Relaxed structures: I-42m Ag2BaGeS4(001) on F-43m SiC(100)

2 cells of Ag2BaGeS4(001) on 10 of SiC(100), with [1-10] along [02-1]; the film is strained by +1.0% and +1.0% in the plane and −1.1% along its normal. The learned potential PET-MAD placed the film on the substrate, for up to three pairs of terminations. DFT then relaxed up to 6 Å on each side of the interface, with the rest of the substrate held and the rest of the film rigid, and the same atoms of each slab alone.

The interface (24 Ag, 12 Ba, 90 C, 12 Ge, 48 S and 90 Si atoms), relaxed in r2SCAN+rVV10:
276
Lattice="-3.0762 9.2285 0 -9.2285 -3.0762 0 0 0 57.6" pbc="T T F"
C -4.616 0.035 7.269
C -7.692 3.111 7.269
C -1.539 3.111 7.269
C -10.768 6.187 7.269
C -4.616 6.187 7.269
Si -9.495 0.005 8.426
Si -5.89 0.003 8.428
Si -3.343 0.005 8.426
Si -8.966 3.08 8.428
Si -6.419 3.081 8.426
Si -2.813 3.08 8.428
Si -12.042 6.156 8.428
Si -9.495 6.157 8.426
Si -5.89 6.156 8.428
Si -3.343 6.157 8.426
C -9.232 -1.535 9.477
C -6.149 -1.536 9.477
C -9.225 1.54 9.477
C -6.156 1.541 9.477
C -3.073 1.54 9.477
C -9.232 4.617 9.477
C -6.149 4.617 9.477
C -3.08 4.617 9.477
C -6.156 7.693 9.477
C -3.073 7.693 9.477
Si -7.69 -1.525 10.575
Si -7.69 1.529 10.577
Si -1.538 1.529 10.577
Si -10.766 1.551 10.575
Si -4.614 1.551 10.575
Si -10.766 4.606 10.577
Si -7.69 4.627 10.575
Si -4.614 4.605 10.577
Si -7.69 7.682 10.577
Si -4.614 7.704 10.575
C -4.616 0.002 11.65
C -7.692 3.078 11.65
C -1.54 3.078 11.65
C -10.768 6.154 11.65
C -4.616 6.154 11.65
C -7.69 0.002 11.655
C -1.538 0.002 11.655
C -10.767 3.078 11.655
C -4.614 3.078 11.655
C -7.69 6.154 11.655
Si -9.23 0 12.746
Si -6.152 0 12.747
Si -3.078 0 12.746
Si 0 0 12.747
Si -9.228 3.077 12.747
Si -6.154 3.076 12.746
Si -3.076 3.077 12.747
Si -9.23 6.153 12.746
Si -6.152 6.153 12.747
Si -3.078 6.153 12.746
C -9.229 -1.538 13.825
C -6.152 -1.538 13.825
C -9.229 1.538 13.825
C -6.152 1.538 13.825
C -3.076 1.538 13.825
C -9.229 4.614 13.825
C -6.152 4.614 13.825
C -3.076 4.614 13.825
C -6.152 7.69 13.825
C -3.076 7.69 13.825
Si -7.69 -1.538 14.913
Si -4.614 -1.538 14.913
Si -7.69 1.538 14.913
Si -4.614 1.538 14.913
Si -1.538 1.538 14.913
Si -10.767 4.614 14.913
Si -7.69 4.614 14.913
Si -4.614 4.614 14.913
Si -1.538 4.614 14.913
Si -4.614 7.69 14.913
C -7.69 0 16
C -4.614 0 16
C -1.538 0 16
C -10.767 3.076 16
C -7.69 3.076 16
C -4.614 3.076 16
C -1.538 3.076 16
C -10.767 6.152 16
C -7.69 6.152 16
C -4.614 6.152 16
Si -9.229 0 17.088
Si -6.152 0 17.088
Si -3.076 0 17.088
Si 0 0 17.088
Si -9.229 3.076 17.088
Si -6.152 3.076 17.088
Si -3.076 3.076 17.088
Si -9.229 6.152 17.088
Si -6.152 6.152 17.088
Si -3.076 6.152 17.088
C -9.229 -1.538 18.175
C -6.152 -1.538 18.175
C -9.229 1.538 18.175
C -6.152 1.538 18.175
C -3.076 1.538 18.175
C -9.229 4.614 18.175
C -6.152 4.614 18.175
C -3.076 4.614 18.175
C -6.152 7.69 18.175
C -3.076 7.69 18.175
Si -7.69 -1.538 19.263
Si -4.614 -1.538 19.263
Si -7.69 1.538 19.263
Si -4.614 1.538 19.263
Si -1.538 1.538 19.263
Si -10.767 4.614 19.263
Si -7.69 4.614 19.263
Si -4.614 4.614 19.263
Si -1.538 4.614 19.263
Si -4.614 7.69 19.263
C -7.69 0 20.351
C -4.614 0 20.351
C -1.538 0 20.351
C -10.767 3.076 20.351
C -7.69 3.076 20.351
C -4.614 3.076 20.351
C -1.538 3.076 20.351
C -10.767 6.152 20.351
C -7.69 6.152 20.351
C -4.614 6.152 20.351
Si -9.229 0 21.442
Si -6.16 0.004 21.429
Si -3.067 -0.002 21.441
Si -9.234 3.075 21.446
Si -6.16 3.092 21.427
Si -3.07 3.088 21.443
Si -9.236 6.147 21.434
Si -6.149 6.162 21.438
Si -3.071 9.211 21.439
Si -3.071 6.143 21.454
C -9.212 -1.555 22.508
C -6.141 -1.54 22.509
C -3.061 1.546 22.516
C -6.19 1.555 22.493
C -9.252 4.613 22.527
C -6.149 4.631 22.517
C -6.138 7.693 22.542
C -9.243 1.537 22.55
C -3.07 4.614 22.566
C -3.07 7.673 22.556
Si -4.65 1.569 23.528
Si -7.668 -1.547 23.586
Si -4.614 -1.513 23.612
Si -1.502 1.53 23.596
Si -7.706 1.565 23.632
Si -4.628 4.618 23.636
Si -7.7 4.659 23.58
Si -4.603 7.661 23.65
Si -10.77 4.578 23.667
Si -1.528 4.581 23.685
C -4.639 0.09 24.611
C -7.674 -0.04 24.685
C -1.536 -0.036 24.715
C -4.641 3.045 24.654
C -1.476 3.019 24.739
C -7.734 3.173 24.666
C -10.739 6.151 24.713
C -7.684 6.174 24.677
C -10.776 3.027 24.837
C -4.622 6.149 24.786
Si -9.22 -2.815 25.696
Si -6.126 0.166 25.717
Si -3.132 0.185 25.733
Si -3.096 2.765 25.725
Si -6.193 3.108 25.721
Si -9.164 6.032 25.808
Si -9.138 -0.215 25.865
Si -9.196 3.308 25.882
Si -3.111 5.842 25.889
Si -6.213 6.284 25.865
C -6.563 1.632 26.728
C -3.188 4.207 26.838
C -6.572 7.906 26.808
C -9.216 -1.623 26.972
C -9.229 4.717 26.983
S -5.258 -1.389 27.145
S -8.308 1.569 27.144
Ag -5.377 4.59 27.489
S -3.425 7.182 27.655
S -1.956 4.095 28.121
Ag -10.746 6.22 28.077
Ba -1.745 0.881 29.112
Ba -8.01 4.035 29.245
Ge -6.468 0.122 29.277
Ge -2.915 5.672 29.293
S -4.895 4.984 30.096
S -8.023 -1.279 30.43
S -4.563 0.022 30.527
S -10.657 3.176 30.783
Ag -4.71 2.543 30.911
Ag -10.9 5.617 30.966
Ag -9.283 0.797 31.561
Ag -6.322 7.141 31.596
S -7.239 2.245 31.945
S -2.247 2.687 31.944
S -4.213 8.385 31.94
S -8.341 5.775 31.958
Ba -6.321 -0.629 33.189
Ge -1.708 0.909 33.188
Ge -7.86 3.985 33.188
Ba -3.245 5.524 33.189
S -9.191 -1.587 34.434
S -3.455 0.327 34.433
S -9.607 3.404 34.433
S -6.114 4.565 34.434
Ag -9.396 0.91 35.164
Ag -4.782 2.448 35.168
Ag -10.934 5.524 35.168
Ag -6.32 7.062 35.164
S -6.9 1.119 35.901
S -2.662 3.777 35.901
S -8.814 6.853 35.901
S -3.824 7.271 35.901
Ge -6.322 -0.629 37.144
Ba -1.707 0.909 37.145
Ba -7.859 3.985 37.145
Ge -3.246 5.523 37.144
S -8.069 -1.211 38.389
S -4.576 -0.049 38.39
S -10.729 3.027 38.39
S -4.993 4.942 38.389
Ag -9.396 0.91 39.124
Ag -4.782 2.448 39.12
Ag -10.934 5.524 39.12
Ag -6.32 7.062 39.124
S -7.276 2.239 39.857
S -2.286 2.657 39.857
S -8.438 5.733 39.857
S -4.2 8.392 39.857
Ba -6.321 -0.629 41.101
Ge -1.708 0.909 41.1
Ge -7.86 3.985 41.1
Ba -3.245 5.524 41.101
S -9.191 -1.587 42.346
S -3.455 0.327 42.345
S -9.607 3.404 42.345
S -6.114 4.565 42.346
Ag -9.396 0.91 43.076
Ag -4.782 2.448 43.08
Ag -10.934 5.524 43.08
Ag -6.32 7.062 43.076
S -6.9 1.119 43.812
S -2.662 3.777 43.812
S -8.814 6.853 43.812
S -3.824 7.271 43.812
Ge -6.322 -0.629 45.056
Ba -1.707 0.909 45.057
Ba -7.859 3.985 45.057
Ge -3.246 5.523 45.056
S -8.081 -1.195 46.281
S -4.567 -0.059 46.283
S -10.719 3.017 46.283
S -5.005 4.957 46.281
Ag -4.788 2.45 47.028
Ag -10.94 5.526 47.028
Ag -9.398 0.915 47.133
Ag -6.322 7.067 47.133
S -7.232 2.276 47.827
S -2.338 2.63 47.814
S -8.49 5.706 47.814
S -4.156 8.428 47.827
Ba -6.324 -0.626 48.896
Ba -3.247 5.526 48.896
Ge -1.713 0.918 49.131
Ge -7.865 3.994 49.131
Ag -9.408 0.917 50.19
Ag -6.332 7.07 50.19
S -9.181 -1.447 50.288
S -3.47 0.212 50.299
S -9.622 3.288 50.299
S -6.104 4.705 50.288

The strained slab of I-42m Ag2BaGeS4(001) alone (24 Ag, 12 Ba, 12 Ge and 48 S atoms), relaxed in r2SCAN+rVV10:
96
Lattice="-3.0762 9.2285 0 -9.2285 -3.0762 0 0 0 35.84" pbc="T T F"
S -6.824 1.244 6.746
S -3.748 7.396 6.746
Ag -4.797 2.486 6.85
S -2.77 3.729 6.752
Ag -10.95 5.562 6.85
S -8.923 6.806 6.752
Ge -6.335 -0.588 7.91
Ge -3.259 5.565 7.91
Ba -1.718 0.954 8.141
Ba -7.871 4.03 8.141
S -8.083 -1.112 9.224
S -4.582 -0.06 9.217
S -10.735 3.016 9.217
S -5.007 5.04 9.224
Ag -4.795 2.489 9.907
Ag -10.948 5.565 9.907
Ag -9.409 0.957 10.01
Ag -6.333 7.109 10.01
S -7.271 2.284 10.759
S -2.318 2.701 10.757
S -8.47 5.777 10.757
S -4.194 8.436 10.759
Ba -6.333 -0.584 11.984
Ge -1.72 0.954 11.984
Ge -7.872 4.03 11.984
Ba -3.257 5.569 11.984
S -9.202 -1.542 13.23
S -3.467 0.373 13.228
S -9.619 3.449 13.228
S -6.126 4.611 13.23
Ag -9.408 0.956 13.959
Ag -4.794 2.493 13.963
Ag -10.946 5.569 13.963
Ag -6.332 7.108 13.959
S -6.912 1.164 14.696
S -2.674 3.823 14.696
S -8.826 6.899 14.696
S -3.836 7.316 14.696
Ge -6.334 -0.584 15.94
Ba -1.719 0.955 15.94
Ba -7.871 4.031 15.94
Ge -3.258 5.569 15.94
S -8.081 -1.165 17.184
S -4.588 -0.003 17.186
S -10.741 3.073 17.186
S -5.005 4.987 17.184
Ag -9.408 0.955 17.919
Ag -4.794 2.494 17.915
Ag -10.946 5.57 17.915
Ag -6.332 7.107 17.919
S -7.288 2.284 18.652
S -2.298 2.702 18.652
S -8.45 5.778 18.652
S -4.212 8.437 18.652
Ba -6.333 -0.584 19.896
Ge -1.72 0.954 19.895
Ge -7.872 4.03 19.895
Ba -3.257 5.569 19.896
S -9.202 -1.542 21.142
S -3.467 0.373 21.14
S -9.619 3.449 21.14
S -6.126 4.611 21.142
Ag -9.408 0.956 21.871
Ag -4.794 2.493 21.875
Ag -10.946 5.569 21.875
Ag -6.332 7.108 21.871
S -6.912 1.164 22.608
S -2.674 3.823 22.608
S -8.826 6.899 22.608
S -3.836 7.316 22.608
Ge -6.334 -0.584 23.851
Ba -1.719 0.955 23.852
Ba -7.871 4.031 23.852
Ge -3.258 5.569 23.851
S -8.093 -1.15 25.076
S -4.579 -0.014 25.078
S -10.731 3.062 25.078
S -5.016 5.002 25.076
Ag -4.8 2.495 25.823
Ag -10.952 5.571 25.823
Ag -9.41 0.96 25.928
Ag -6.334 7.112 25.928
S -7.244 2.321 26.623
S -2.349 2.675 26.61
S -8.502 5.751 26.61
S -4.168 8.473 26.623
Ba -6.335 -0.581 27.692
Ba -3.259 5.571 27.692
Ge -1.725 0.964 27.926
Ge -7.877 4.04 27.926
Ag -9.42 0.963 28.985
Ag -6.344 7.115 28.985
S -9.192 -1.402 29.083
S -3.482 0.257 29.094
S -9.634 3.333 29.094
S -6.116 4.751 29.083

The interface (24 Ag, 12 Ba, 90 C, 12 Ge, 48 S and 90 Si atoms), relaxed in r2SCAN+rVV10:
276
Lattice="-3.0762 9.2285 0 -9.2285 -3.0762 0 0 0 57.6" pbc="T T F"
Si -7.7 -1.528 6.754
Si -4.624 1.548 6.754
Si -7.7 4.625 6.754
Si -1.548 4.625 6.754
Si -4.624 7.701 6.754
C -7.69 -2.406 8.393
C -7.691 -0.663 8.397
C -4.614 0.67 8.393
C -10.767 2.413 8.397
C -4.614 2.413 8.397
C -7.69 3.746 8.393
C -1.538 3.746 8.393
C -7.691 5.489 8.397
C -4.614 6.822 8.393
C -4.614 8.565 8.397
Si -9.229 -3.072 9.334
Si -9.23 0.002 9.334
Si -6.152 0.005 9.334
Si -3.078 0.002 9.334
Si -9.229 3.081 9.334
Si -6.154 3.078 9.334
Si -3.076 3.081 9.334
Si -9.23 6.155 9.334
Si -6.152 6.157 9.334
Si -3.078 6.155 9.334
C -9.31 -1.535 10.44
C -6.07 -1.535 10.438
C -9.147 1.541 10.438
C -6.234 1.541 10.44
C -2.994 1.541 10.438
C -9.31 4.617 10.44
C -6.07 4.617 10.438
C -3.158 4.617 10.44
C -6.234 7.693 10.44
C -2.994 7.693 10.438
Si -7.691 -1.536 11.501
Si -4.615 1.541 11.501
Si -7.691 4.617 11.501
Si -1.539 4.617 11.501
Si -4.615 7.693 11.501
Si -4.615 -1.536 11.571
Si -7.691 1.54 11.571
Si -1.538 1.54 11.571
Si -10.767 4.616 11.571
Si -4.615 4.616 11.571
C -7.691 -0.013 12.621
C -4.615 0.017 12.62
C -1.538 -0.013 12.621
C -10.767 3.063 12.621
C -7.691 3.093 12.62
C -4.615 3.063 12.621
C -1.538 3.093 12.62
C -7.691 6.139 12.621
C -10.767 6.169 12.62
C -4.615 6.169 12.62
Si -9.229 0 13.706
Si -6.152 0 13.706
Si -3.076 0 13.706
Si 0 0 13.706
Si -9.229 3.076 13.706
Si -6.152 3.076 13.706
Si -3.076 3.076 13.706
Si -9.229 6.152 13.706
Si -6.152 6.152 13.706
Si -3.076 6.152 13.706
C -9.229 -1.538 14.794
C -6.152 -1.538 14.794
C -9.229 1.538 14.794
C -6.152 1.538 14.794
C -3.076 1.538 14.794
C -9.229 4.614 14.794
C -6.152 4.614 14.794
C -3.076 4.614 14.794
C -6.152 7.69 14.794
C -3.076 7.69 14.794
Si -7.69 -1.538 15.881
Si -4.614 -1.538 15.881
Si -7.69 1.538 15.881
Si -4.614 1.538 15.881
Si -1.538 1.538 15.881
Si -10.767 4.614 15.881
Si -7.69 4.614 15.881
Si -4.614 4.614 15.881
Si -1.538 4.614 15.881
Si -4.614 7.69 15.881
C -7.69 0 16.969
C -4.614 0 16.969
C -1.538 0 16.969
C -10.767 3.076 16.969
C -7.69 3.076 16.969
C -4.614 3.076 16.969
C -1.538 3.076 16.969
C -10.767 6.152 16.969
C -7.69 6.152 16.969
C -4.614 6.152 16.969
Si -9.229 0 18.056
Si -6.152 0 18.056
Si -3.076 0 18.056
Si 0 0 18.056
Si -9.229 3.076 18.056
Si -6.152 3.076 18.056
Si -3.076 3.076 18.056
Si -9.229 6.152 18.056
Si -6.152 6.152 18.056
Si -3.076 6.152 18.056
C -9.229 -1.538 19.144
C -6.152 -1.538 19.144
C -9.229 1.538 19.144
C -6.152 1.538 19.144
C -3.076 1.538 19.144
C -9.229 4.614 19.144
C -6.152 4.614 19.144
C -3.076 4.614 19.144
C -6.152 7.69 19.144
C -3.076 7.69 19.144
Si -7.69 -1.538 20.232
Si -4.614 -1.538 20.232
Si -7.69 1.538 20.232
Si -4.614 1.538 20.232
Si -1.538 1.538 20.232
Si -10.767 4.614 20.232
Si -7.69 4.614 20.232
Si -4.614 4.614 20.232
Si -1.538 4.614 20.232
Si -4.614 7.69 20.232
C -7.708 -0.015 21.337
C -4.599 -0.018 21.313
C -1.538 0.01 21.317
C -10.772 3.08 21.34
C -7.7 3.075 21.336
C -4.625 3.075 21.291
C -1.517 3.081 21.313
C -10.757 6.158 21.339
C -7.712 6.151 21.32
C -4.596 6.157 21.293
Si -3.077 3.084 22.339
Si -6.138 6.166 22.336
Si -9.233 -3.041 22.412
Si -6.144 -0.066 22.38
Si -3.064 0.003 22.413
Si -9.241 3.07 22.449
Si -6.143 3.069 22.398
Si -3.09 6.171 22.427
Si -9.242 0.005 22.473
Si -9.233 6.133 22.469
C -6.13 1.436 23.414
C -3.078 1.612 23.436
C -3.099 4.554 23.444
C -6.129 4.695 23.422
C -6.111 7.626 23.463
C -3.115 7.775 23.496
C -9.252 -1.557 23.574
C -6.128 -1.54 23.576
C -9.249 1.576 23.595
C -9.255 4.563 23.591
Si -4.607 1.536 24.507
Si -7.599 1.509 24.568
Si -1.631 1.583 24.643
Si -7.618 4.621 24.556
Si -4.608 4.626 24.552
Si -7.582 7.652 24.604
Si -4.627 7.707 24.648
Si -7.702 -1.548 24.688
Si -10.881 4.633 24.666
Si -1.665 4.59 24.656
C -7.002 3.068 25.39
C -5.286 3.067 25.405
C -3.93 0 25.482
C -2.329 0.03 25.588
C -3.954 6.146 25.571
C -2.283 6.131 25.57
C -1.525 3.071 25.73
C -7.657 6.096 25.729
C -7.644 0.023 25.759
C -10.8 6.139 25.767
Si -9.233 6.234 26.536
Si -9.232 0.244 26.558
Ag -5.819 0.345 27.01
Si -6.159 3.191 26.992
Ag -5.956 5.747 27.113
Si -3.208 0.453 27.247
Si -3.016 6.333 27.273
S -8.976 1.51 28.305
S -3.418 4.206 28.349
S -9.419 6.921 28.571
S -5.791 7.8 28.554
Ge -1.596 4.246 29.572
Ba -2.952 8.719 29.66
Ge -7.533 7.286 29.795
Ba -5.844 2.571 30.005
S -1.027 2.429 30.769
S -11.075 2.875 31.003
S -6.954 5.504 30.979
S -5.116 -0.285 31.108
Ag -2.95 1.021 31.718
Ag -9.039 4.227 31.678
Ag -7.8 -0.452 31.782
Ag -4.376 5.684 31.764
S -7.765 2.027 32.485
S -10.462 6.328 32.452
S -4.673 8.165 32.469
S -4.218 3.224 32.569
Ge -6.014 2.607 33.725
Ba -1.4 4.146 33.726
Ba -7.552 7.222 33.726
Ge -2.938 8.759 33.725
S -5.432 0.86 34.97
S -0.442 1.277 34.971
S -6.594 4.353 34.971
S -2.356 7.012 34.97
Ag -7.553 -0.467 35.705
Ag -2.939 1.071 35.701
Ag -9.091 4.147 35.701
Ag -4.477 5.685 35.705
S -8.882 1.653 36.438
S -3.148 3.567 36.438
S -9.3 6.643 36.438
S -5.806 7.805 36.438
Ba -6.014 2.608 37.682
Ge -1.4 4.145 37.681
Ge -7.552 7.221 37.681
Ba -2.938 8.76 37.682
S -5.056 -0.261 38.927
S -0.818 2.398 38.926
S -6.971 5.474 38.926
S -1.98 5.891 38.927
Ag -7.553 -0.467 39.657
Ag -2.938 1.071 39.661
Ag -9.091 4.147 39.661
Ag -4.477 5.686 39.657
S -7.762 2.029 40.394
S -4.268 3.191 40.394
S -10.42 6.267 40.394
S -4.686 8.181 40.394
Ge -6.014 2.607 41.637
Ba -1.4 4.146 41.638
Ba -7.552 7.222 41.638
Ge -2.938 8.759 41.637
S -5.432 0.86 42.882
S -0.442 1.277 42.883
S -6.594 4.353 42.883
S -2.356 7.012 42.882
Ag -7.553 -0.467 43.617
Ag -2.939 1.071 43.613
Ag -9.091 4.147 43.613
Ag -4.477 5.685 43.617
S -8.882 1.653 44.349
S -3.148 3.567 44.349
S -9.3 6.643 44.349
S -5.806 7.805 44.349
Ba -6.014 2.608 45.594
Ge -1.4 4.145 45.593
Ge -7.552 7.221 45.593
Ba -2.938 8.76 45.594
S -5.045 -0.252 46.82
S -0.834 2.386 46.818
S -6.986 5.463 46.818
S -1.969 5.901 46.82
Ag -7.555 -0.473 47.565
Ag -4.479 5.68 47.565
Ag -2.944 1.069 47.669
Ag -9.096 4.145 47.669
S -7.735 1.977 48.351
S -4.304 3.235 48.364
S -10.457 6.311 48.364
S -4.659 8.13 48.351
Ba -1.403 4.144 49.433
Ba -7.555 7.22 49.433
Ge -6.023 2.602 49.668
Ge -2.947 8.755 49.668
Ag -2.946 1.059 50.727
Ag -9.098 4.135 50.727
S -5.317 0.845 50.836
S -0.582 1.287 50.825
S -11.469 3.921 50.836
S -6.734 4.363 50.825
